Relaxed point defects in VAg3Se4 (P-43m)

Each is one defect in a periodic cell, named by the atoms that it adds and removes. Nearby atoms may have rearranged, and its site needn't be the most stable one. Unless it was free, the lattice is the bulk crystal's, which may come from another functional.

One Ag vacancy (Ag23Se32V8), relaxed in r2SCAN+rVV10:
63
Lattice="12.1723 0 0 0 12.1723 0 0 0 12.1723" pbc="T T T"
V 0.054 0 0
V 6.032 0 0
Ag 9.129 0 0
V 0.004 6.086 0
Ag 3.043 6.086 0
V 6.082 6.086 0
Ag 9.129 6.086 0
Ag 0.084 2.984 0.101
Ag 6.002 9.189 0.101
Se 1.576 1.24 1.24
Se 4.51 10.932 1.24
Se 7.416 1.375 1.375
Se 4.716 4.694 1.36
Se 10.806 4.698 1.37
Se 1.37 7.478 1.36
Se 7.452 7.474 1.37
Se 10.843 10.797 1.375
Ag 0.084 0.101 2.984
Ag 0.002 6.092 3.034
Ag 6.084 6.08 3.034
Ag 6.002 12.071 2.984
Se 4.716 1.36 4.694
Se 10.806 1.37 4.698
Se 1.375 4.709 4.709
Se 7.463 4.708 4.708
Se 4.711 7.464 4.709
Se 10.795 7.464 4.708
Se 1.37 10.812 4.694
Se 7.452 10.802 4.698
V 0.004 0 6.086
Ag 3.043 0 6.086
V 6.082 0 6.086
Ag 9.129 0 6.086
Ag 0.002 3.034 6.092
Ag 6.084 3.034 6.08
V -0.001 6.086 6.086
Ag 3.043 6.086 6.086
V 6.087 6.086 6.086
Ag 9.129 6.086 6.086
Ag 0.002 9.138 6.08
Ag 6.084 9.138 6.092
Se 1.37 1.36 7.478
Se 7.452 1.37 7.474
Se 4.711 4.709 7.464
Se 10.795 4.708 7.464
Se 1.375 7.464 7.464
Se 7.463 7.464 7.464
Se 4.716 10.812 7.478
Se 10.806 10.802 7.474
Ag 0.002 6.08 9.138
Ag 6.084 6.092 9.138
Ag 6.002 0.101 9.189
Ag 0.084 12.071 9.189
Se 10.843 1.375 10.797
Se 1.37 4.694 10.812
Se 7.452 4.698 10.802
Se 4.716 7.478 10.812
Se 10.806 7.474 10.802
Se 7.416 10.797 10.797
Se 4.51 1.24 10.932
Se 1.576 10.932 10.932
Ag 6.002 2.984 12.071
Ag 0.084 9.189 12.071
